Relaxed structures: amorphous In16As7Se77

A learned potential made each cell by melting and quenching, and DFT then relaxed it at 0 K.

A cell of the glass, with its volume free (As7In15Se75), relaxed in r2SCAN+rVV10:
97
Lattice="14.008 0 0 0 14.008 0 0 0 14.008" pbc="T T T"
Se 5.439 4.012 0.31
As 0.757 1.118 0.491
Se 6.19 6.246 0.511
Se 11.703 2.973 0.654
Se 8.943 8.142 0.738
Se 1.331 3.4 0.947
As 8.465 5.724 0.913
Se 3.186 8.284 0.899
Se 0.596 11.498 1.216
Se 6.809 10.7 1.517
Se 13.554 8.335 1.691
Se 8.555 2.948 2.421
Se 13.731 6.196 2.627
Se 8.795 11.034 2.713
Se 6.59 1.792 2.847
Se 12.186 2.142 2.785
Se 3.743 4.787 2.937
Se 9.636 8.795 2.896
As 2.396 2.878 3.093
Se 11.422 5.851 3.128
Se 10.53 0.48 3.179
Se 8.418 5.21 3.315
Se 3.651 8.574 3.305
Se 11.704 12.415 3.341
Se 3.834 12.982 3.257
In 5.203 10.779 3.496
Se 12.821 9.523 3.606
In 1.371 12.226 3.708
Se 5.732 7.497 3.916
Se 7.284 13.875 4.127
Se 0.666 3.63 4.795
Se 0.76 9.909 4.867
Se 0.56 0.287 5.056
In 3.831 6.081 5.283
Se 11.498 5.335 5.439
Se 1.098 5.816 5.351
Se 3.985 2.123 5.677
In 4.827 13.588 5.76
Se 6.192 10.983 5.9
In 12.286 13.071 5.851
Se 7.612 3.144 6.019
Se 11.042 1.445 6.271
Se 12.496 7.261 6.353
Se 3.299 8.624 6.402
In 8.434 0.537 6.528
Se 10.944 8.998 6.525
As 5.629 8.729 6.712
Se 9.627 12.038 6.701
Se 2.603 12.83 7.21
Se 8.19 6.569 7.315
In 2.153 1.466 7.461
As 8.998 4.278 7.626
Se 4.638 5.173 7.6
Se 13.198 11.557 7.83
In 5.585 2.611 7.851
Se 0.148 3.092 8.027
Se 6.273 14.006 7.999
Se 11.206 1.702 8.668
Se 1.408 6.789 8.733
In 10.148 7.852 8.834
As 10.425 12.219 8.973
Se 3.802 12.059 9.117
Se 5.653 8.886 9.242
Se 11.483 5.457 9.343
Se 9.372 0.465 9.431
In 6.423 6.277 9.412
Se 8.563 10.686 9.405
Se 13.963 13.222 9.353
Se 7.601 3.747 9.542
Se 2.131 10.437 9.561
Se 3.606 2.141 9.659
In 2.765 4.645 9.668
Se 13.76 2.592 10.321
In 3.189 8.063 10.273
Se 12.115 9.037 10.268
In 13.561 6.721 10.719
Se 8.694 7.052 11.185
Se 4.489 5.955 11.301
As 10.238 5.173 11.414
Se 13.032 12.478 11.402
Se 0.776 4.324 11.557
Se 8.436 10.407 11.839
In 0.818 10.657 11.864
Se 6.884 13.984 11.933
Se 6.826 3.554 12.418
Se 1.272 8.119 12.394
Se 2.091 0.905 12.481
In 10.779 8.701 12.525
Se 8.118 1.697 12.959
Se 11.794 6.244 12.977
Se 9.573 12.107 12.956
Se 12.622 1.29 13.3
Se 5.425 13.368 13.678
Se 11.5 10.962 13.787
Se 2.397 11.872 13.79
Se 3.995 1.206 13.873
Se 4.181 10.071 13.887

A cell of the glass, with its volume free (As7In17Se79), relaxed in r2SCAN+rVV10:
103
Lattice="14.2656 0 0 0 14.2656 0 0 0 14.2656" pbc="T T T"
Se 10.488 5.887 0.428
Se 4.767 12.61 0.437
Se 8.274 11.812 0.61
Se 8.216 9.337 0.747
Se 12.014 11.964 0.66
Se 8.951 2.022 0.806
Se 6.883 4.945 0.991
Se 4.468 2.247 1.167
Se 0.563 1.972 1.302
Se 5.962 9.129 1.379
Se 11.756 9.631 1.369
As 2.501 7.593 1.676
As 10.999 1.512 1.9
As 13.371 5.103 1.929
Se 14.25 12.707 2.008
Se 0.142 7.333 2.12
Se 8.305 3.783 2.371
Se 0.989 3.825 2.672
In 6.474 12.163 2.741
Se 10.342 13.592 2.932
Se 2.542 9.571 2.985
Se 3.638 6.005 3.195
Se 6.488 0.529 3.282
In 6.183 7.259 3.343
Se 2.084 12.887 3.366
Se 8.9 7.396 3.517
Se 11.949 9.887 3.683
Se 12.009 5.291 3.853
Se 2.662 0.819 4.092
Se 8.332 10.948 4.212
In 12.776 13.01 4.23
In 0.227 9.377 4.271
In 8.642 0.247 4.745
Se 6.906 4.926 4.816
Se 4.782 11.69 4.797
Se 13.198 1.318 4.856
Se 4.95 3.651 4.873
In 4.967 0.023 5.525
Se 9.499 2.59 5.514
Se 5.398 8.515 5.543
In 3.199 7.02 5.638
Se 0.753 11.87 5.57
In 13.753 5.124 5.752
Se 9.096 6.973 5.761
As 6.866 11.173 6.069
Se 0.685 7.562 6.191
In 1.133 1.175 6.405
Se 11.408 12.301 6.434
Se 1.55 3.777 6.602
Se 5.402 2.389 6.854
Se 7.482 13.436 6.853
In 11.785 1.971 7.042
In 6.558 6.651 7.085
Se 11.373 8.779 7.063
Se 3.061 13.837 7.456
Se 13.354 11.87 7.595
Se 4.118 5.597 7.655
Se 9.083 9.547 7.713
In 8.003 2.46 7.773
Se 12.139 4.564 7.767
Se 3.5 10.373 7.904
Se 8.373 5.016 8.436
Se 13.857 1.025 8.645
Se 12.79 9.636 8.579
Se 10.007 0.92 8.745
In 0.009 3.588 9.048
Se 5.393 11.22 9.08
Se 9.425 11.272 9.234
Se 6.471 7.903 9.506
Se 2.255 9.227 9.483
In 4.08 0.296 9.708
In 3.869 7.193 9.773
Se 6.674 1.019 9.858
Se 10.229 6.913 10.449
Se 1.455 5.255 10.473
As 7.416 5.81 10.549
Se 0.009 7.109 10.52
Se 5.31 4.453 10.606
Se 2.851 2.33 10.755
Se 0.954 12.467 10.781
Se 4.321 12.227 10.905
In 10.417 1.946 11.096
Se 8.871 10.236 11.287
Se 12.869 12.87 11.272
Se 12.577 3.307 11.509
As 6.365 2.6 11.701
Se 10.707 8.875 11.762
Se 8.538 3.592 11.933
Se 1.365 1.243 12.249
In 11.545 5.564 12.276
Se 3.883 7.07 12.466
Se 12.504 11.085 12.698
Se 13.568 7.189 12.754
Se 10.145 14.228 12.806
Se 3.829 9.328 12.895
Se 1.65 12.179 12.998
Se 1.506 9.875 13.305
Se 6.511 11.973 13.252
As 1.152 3.242 13.6
Se 5.405 0.637 14.002
Se 3.471 3.836 14.044
Se 11.995 0.638 14.116
Se 8.375 6.612 14.13

A cell of the glass, with its volume free (As7In15Se75), relaxed in r2SCAN+rVV10:
97
Lattice="14.1973 0 0 0 14.1973 0 0 0 14.1973" pbc="T T T"
Se 7.122 7.874 0.204
Se 1.751 2.55 0.421
Se 12.55 4.359 0.54
Se 10.72 8.379 0.616
Se 0.404 7.412 0.701
Se 2.549 6.403 0.759
Se 9.43 12.337 0.851
Se 4.071 2.399 1.288
Se 5.171 4.497 1.289
Se 0.758 0.679 1.408
Se 8.908 7.048 1.386
Se 13.46 11.534 1.587
Se 5.543 9.048 1.686
Se 6.017 11.416 1.737
Se 12.846 1.23 2.305
Se 9.533 0.899 2.403
Se 8.596 10.967 2.526
As 12.092 8.529 2.573
Se 1.392 11.71 2.602
Se 7.17 0.932 2.672
Se 2.239 9.561 3.011
Se 5.631 4.967 3.53
Se 11.391 6.442 3.545
Se 12.27 12.027 3.589
Se 0.704 4.46 3.696
Se 10.769 10.205 3.953
In 5.524 11.929 4.319
Se 3.826 6.243 4.367
Se 3.414 13.371 4.647
Se 13.015 1.454 4.702
Se 12.994 3.912 4.835
In 10.325 0.483 4.86
Se 8.498 7.958 4.869
As 7.003 0.982 5.101
Se 1.559 8.815 5.128
Se 5.502 9.423 5.245
Se 2.437 4.711 5.413
As 10.713 7.412 5.697
Se 7.401 12.995 5.801
Se 8.734 2.289 5.953
Se 4.971 1.872 6.079
Se 10.706 12.68 6.445
As 7.593 9.472 6.557
Se 10.043 5.372 6.881
In 3.297 9.923 6.857
Se 13.907 11.332 6.855
Se 3.45 12.575 6.882
Se 5.877 3.755 7.069
Se 13.923 6.865 7.267
Se 14.134 13.544 7.453
Se 0.979 2.648 7.561
Se 3.451 7.313 8.038
As 11.805 14.168 7.968
Se 10.881 9.202 8.134
In 12.318 5.013 8.22
Se 6.962 7.821 8.163
As 1.569 5.971 8.617
Se 0.553 10.25 8.826
Se 2.761 2.014 8.901
Se 13.332 2.786 9.038
In 9.421 7.101 9.193
Se 8.099 11.629 9.191
In 6.981 2.684 9.255
Se 4.429 10.659 9.331
In 12.938 8.261 9.636
Se 9.22 1.373 9.876
Se 3.884 3.896 9.924
Se 5.438 0.64 9.985
Se 7.38 5.167 10.128
Se 11.452 13.011 10.066
In 3.115 8.695 10.417
In 6.684 9.581 10.44
In 10.197 10.505 10.372
Se 11.551 6.068 10.476
Se 2.55 13.008 10.528
Se 1.024 7.109 10.753
In 13.672 11.811 10.764
In 7.546 13.526 10.926
Se 8.849 8.374 11.445
Se 5.098 7.571 11.727
Se 0.726 13.788 11.786
Se 12.404 9.804 11.862
Se 3.712 3.567 12.224
As 3.895 11.964 12.244
In 9.598 2.049 12.408
Se 7.334 4.761 12.469
In 5.037 1.315 12.573
Se 6.676 11.348 12.601
Se 2.229 10.281 12.924
Se 13.228 2.823 12.993
Se 9.533 4.487 13.218
Se 9.031 10.928 13.164
Se 7.552 0.634 13.331
Se 11.876 0.964 13.324
Se 13.335 6.152 13.411
In 3.8 8.377 13.824
Se 3.785 13.608 13.948

A cell of the glass, with its volume free (As7In17Se79), relaxed in r2SCAN+rVV10:
103
Lattice="14.3564 0 0 0 14.3564 0 0 0 14.3564" pbc="T T T"
In 12.651 3.372 0.01
Se 13.801 5.752 0.08
Se 14.255 1.355 0.324
Se 10.075 2.589 0.335
Se 7.19 10.543 0.332
In 1.789 4.759 0.599
Se 3.571 2.683 0.862
Se 3.493 6.792 1.004
Se 6.162 0.855 1.124
Se 0.269 9.304 1.116
Se 2.39 12.754 1.138
Se 11.803 13.144 1.229
Se 8.064 13.773 1.314
Se 6.407 4.549 1.702
Se 8.586 5.46 1.827
Se 4.49 12.246 2.074
Se 8.909 8.906 2.308
Se 12.902 8.497 2.492
In 9.612 1.348 2.665
Se 2.724 1.512 2.713
Se 12.654 4.36 2.661
Se 3.898 10.058 2.694
As 0.8 12.025 2.875
Se 0.648 3.528 3.132
In 12.648 0.093 3.433
As 6.089 0.751 3.591
Se 12.19 10.459 3.611
Se 9.145 10.77 3.632
Se 8.779 6.848 3.69
Se 7.687 2.544 4.003
Se 11.771 2.582 3.984
Se 1.943 5.207 4.144
Se 4.289 2.257 4.302
Se 2.274 10.689 4.296
Se 6.853 11.254 4.276
Se 10.295 13.788 4.384
Se 0.587 13.892 4.407
Se 5.822 6.967 4.795
Se 3.709 7.594 5.63
As 12.849 9.818 5.868
Se 9.361 4.924 6.048
Se 7.387 12.723 6.074
Se 11.264 7.899 6.164
In 9.177 2.334 6.322
Se 4.058 13.56 6.533
In 1.092 5.359 6.595
In 6.87 5.409 6.615
Se 9.148 8.791 6.604
Se 12.912 4.599 6.783
Se 11.574 11.508 6.944
Se 11.419 1.144 7.005
Se 5.579 3.101 7.105
Se 0.951 11.228 7.085
Se 0.39 7.776 7.34
Se 4.19 8.926 7.538
As 13.55 12.823 7.549
Se 5.769 12.2 7.632
Se 7.184 1.576 7.844
Se 2.242 13.236 7.882
Se 12.386 2.839 8.288
Se 2.822 5.034 8.535
In 12.535 6.786 8.587
Se 6.505 6.556 9.052
In 2.522 7.694 9.099
Se 9.471 13.197 9.128
Se 2.932 1.394 9.174
Se 10.135 5.655 9.171
In 8.99 8.077 9.184
Se 7.3 10.096 9.852
Se 6.908 4.381 10.024
Se 13.693 12.608 9.976
Se 11.366 8.991 10.095
Se 3.762 11.029 10.084
As 9.628 1.035 10.175
Se 0.837 1.703 10.202
In 11.364 11.586 10.309
In 1.09 4.331 10.387
Se 4.54 1.02 10.895
Se 13.54 5.948 10.927
Se 0.859 8.828 10.908
In 8.037 12.239 11.325
Se 4.18 7.163 11.376
Se 11.662 0.866 11.594
Se 12.24 3.283 11.603
In 5.351 9.573 11.63
As 1.921 10.959 11.576
In 10.246 5.168 11.733
Se 7.93 0.6 11.847
Se 7.709 4.543 12.183
Se 9.179 8.413 12.299
Se 2.7 4.137 12.421
Se 3.354 14.053 12.404
Se 10.231 11.85 12.726
As 2.268 7.674 12.802
In 1.864 1.726 13.029
Se 6.015 11.844 13.066
Se 10.732 7.075 13.447
Se 2.997 9.846 13.555
In 9.952 0.081 13.68
Se 7.129 8.411 13.654
Se 13.366 10.334 13.746
Se 13.579 12.655 14.051
Se 5.313 5.678 14.319

A cell of the glass, with its volume free (As7In15Se75), relaxed in r2SCAN+rVV10:
97
Lattice="14.0591 0 0 0 14.0591 0 0 0 14.0591" pbc="T T T"
Se 10.36 2.64 0.067
Se 10.353 6.628 0.28
Se 7.797 9.645 0.254
As 5.299 12.985 0.325
Se 8.113 7.245 0.386
Se 6.362 3.774 0.672
Se 2.602 4.274 0.847
Se 13.296 5.393 0.879
Se 3.791 0.621 1.021
Se 4.914 7.277 0.971
Se 0.402 1.112 1.137
In 11.836 0.97 1.424
In 8.198 2.041 1.429
In 10.96 4.598 2.019
Se 10.561 12.836 2.013
Se 1.692 8.707 2.082
In 4.372 2.891 2.334
Se 11.771 9.177 2.27
Se 7.762 10.669 2.336
In 0.419 3.605 2.537
In 6.654 5.788 2.538
In 3.014 6.312 2.627
In 13.511 7.246 2.815
Se 7.605 0.141 3.207
Se 4.11 11.396 3.236
Se 8.646 3.983 3.331
Se 5.889 9.694 3.413
As 13.172 10.727 3.414
Se 12.218 2.559 3.527
Se 2.08 1.82 3.968
Se 7.82 7.673 4.04
Se 4.771 4.842 4.139
As 2.327 9.964 4.063
Se 11.525 12.391 4.112
Se 5.62 0.953 4.239
Se 11.262 6.384 4.212
Se 1.012 5.613 4.257
Se 3.502 8.131 5.141
Se 13.225 9.362 5.431
Se 9.699 0.623 5.547
Se 11.918 4.591 5.616
In 9.437 3.19 5.717
Se 6.163 2.479 5.953
Se 2.365 2.973 5.996
Se 2.495 13.285 6.03
Se 7.034 7.328 6.235
Se 6.75 11.744 6.162
Se 9.926 9.715 6.323
Se 0.22 13.482 6.372
In 5.168 9.547 6.588
Se 0.31 2.981 7.096
As 9.348 7.489 7.168
Se 11.331 0.76 7.265
In 0.716 10.131 7.338
Se 3.058 11.355 7.367
Se 8.6 11.113 7.616
Se 12.182 5.815 7.736
Se 6.931 1.104 7.834
Se 5.661 13.276 7.779
Se 8.571 4.176 7.934
Se 0.471 5.433 7.858
Se 3.702 4.858 8.369
Se 0.907 8.003 8.832
As 13.983 13.845 8.849
Se 5.31 8.931 9.111
Se 10.166 0.183 9.246
In 3.37 7.277 9.396
Se 9.048 8.258 9.423
Se 13.76 11.48 9.48
Se 2.106 0.254 9.659
In 9.713 2.728 9.791
Se 2.631 3.764 10.121
Se 12.309 2.978 10.225
As 6.267 3.921 10.308
As 11.989 6.638 10.451
Se 9.63 6.452 10.807
In 1.967 12.001 10.881
Se 4.675 11.231 10.981
Se 8.212 11.498 11.073
Se 6.212 6.129 11.214
Se 10.573 11.304 11.289
Se 7.94 13.779 11.593
Se 4.371 3.03 11.662
Se 7.968 2.964 11.724
Se 12.715 4.715 11.722
Se 2.36 6.542 11.76
Se 12.708 8.52 11.873
Se 12.785 0.09 12.236
Se 4.453 13.4 12.195
Se 2.232 8.806 12.594
Se 0.666 1.161 12.822
Se 10.784 9.418 12.781
Se 4.417 9.605 12.808
In 4.483 5.457 13.145
Se 13.179 11.88 13.216
Se 1.401 11.868 13.426
Se 7.724 13.722 13.943

A cell of the glass, with its volume free (As7In17Se79), relaxed in r2SCAN+rVV10:
103
Lattice="14.3875 0 0 0 14.3875 0 0 0 14.3875" pbc="T T T"
Se 2.072 6.308 0.111
Se 0.473 2.669 0.308
In 4.166 13.607 0.442
As 11.075 12.103 0.511
Se 9.609 3.38 0.947
As 11.496 0.994 1.333
Se 2.52 3.184 1.307
As 7.702 4.812 1.301
Se 9.734 7.671 1.329
Se 6.341 0.551 1.798
Se 9.264 11.208 1.752
Se 2.127 9.093 2.128
Se 12.486 13.332 2.124
Se 4.797 11.659 2.381
Se 2.558 0.387 2.496
Se 12.691 9.288 2.487
In 8.241 13.39 2.644
Se 12.965 4.341 2.691
Se 8.085 8.165 2.88
Se 5.416 3.229 3.228
Se 0.28 8.109 3.16
Se 1.298 12.92 3.254
Se 1.992 4.309 3.373
Se 10.371 0.559 3.485
Se 13.783 2.196 3.548
Se 4.159 5.214 3.526
As 3.13 10.641 3.758
In 4.966 13.972 3.969
Se 8.883 2.395 4.11
Se 11.745 5.348 4.326
Se 11.542 9.435 4.5
Se 8.607 6.623 4.648
Se 4.71 8.926 4.71
Se 7.356 13.002 5.134
Se 5.144 2.032 5.277
Se 12.053 11.558 5.381
Se 1.384 13.356 5.554
Se 13.132 2.049 5.75
In 10.766 3.228 5.792
Se 3.6 12.85 6.057
In 7.658 1.011 6.152
Se 7.728 8.137 6.276
Se 0.455 5.959 6.371
Se 1.714 9.339 6.417
Se 5.545 10.261 6.396
Se 7.283 4.223 6.606
In 13.896 10.6 6.872
Se 3.564 4.403 7.386
Se 9.426 5.03 7.381
Se 9.964 1.212 7.633
Se 9.478 8.994 7.569
Se 1.246 4.232 7.732
Se 3.996 6.662 7.793
As 1.08 7.638 8.013
Se 12.958 8.361 8.057
Se 5.938 1.004 8.234
Se 3.985 9.992 8.257
Se 12.262 13.283 8.449
Se 6.529 3.256 8.688
Se 0.068 12.428 8.718
Se 8.856 12.232 9.028
Se 6.549 12.412 9.217
Se 13.769 1.786 9.337
In 9.376 3.091 9.329
In 8.801 7.992 9.881
Se 5.753 10.187 9.9
Se 12.208 3.751 10.002
Se 6.972 6.161 10.033
Se 12.031 9.556 9.982
Se 3.517 13.478 10.146
As 4.706 6.924 10.17
As 12.074 0.176 10.503
Se 1.984 9.787 10.494
Se 1.195 2.288 10.671
Se 10.615 6.126 10.805
Se 3.909 4.868 11.027
Se 0.341 6.324 11.074
In 14.102 10.999 11.09
Se 9.536 12.881 11.187
In 5.479 0.242 11.608
Se 8.268 3.456 11.648
Se 7.971 1.12 11.898
In 12.59 7.603 11.944
In 3.853 11.389 11.858
In 1.863 0.067 12.022
Se 8.462 9.437 12.075
Se 10.345 10.795 12.117
Se 13.495 13.494 12.064
Se 12.296 3.031 12.229
In 1.61 8.215 12.689
Se 5.98 12.517 13.128
Se 3.785 1.513 13.225
In 10.389 4.727 13.209
In 0.057 4.903 13.323
Se 13.783 9.603 13.363
In 4.45 5.712 13.469
Se 5.67 8.043 13.606
Se 1.988 12.413 13.712
Se 3.803 9.493 13.778
Se 8.38 6.529 14.08
Se 10.038 14.197 14.202
Se 6.042 3.79 14.3
Se 12.341 6.259 14.29
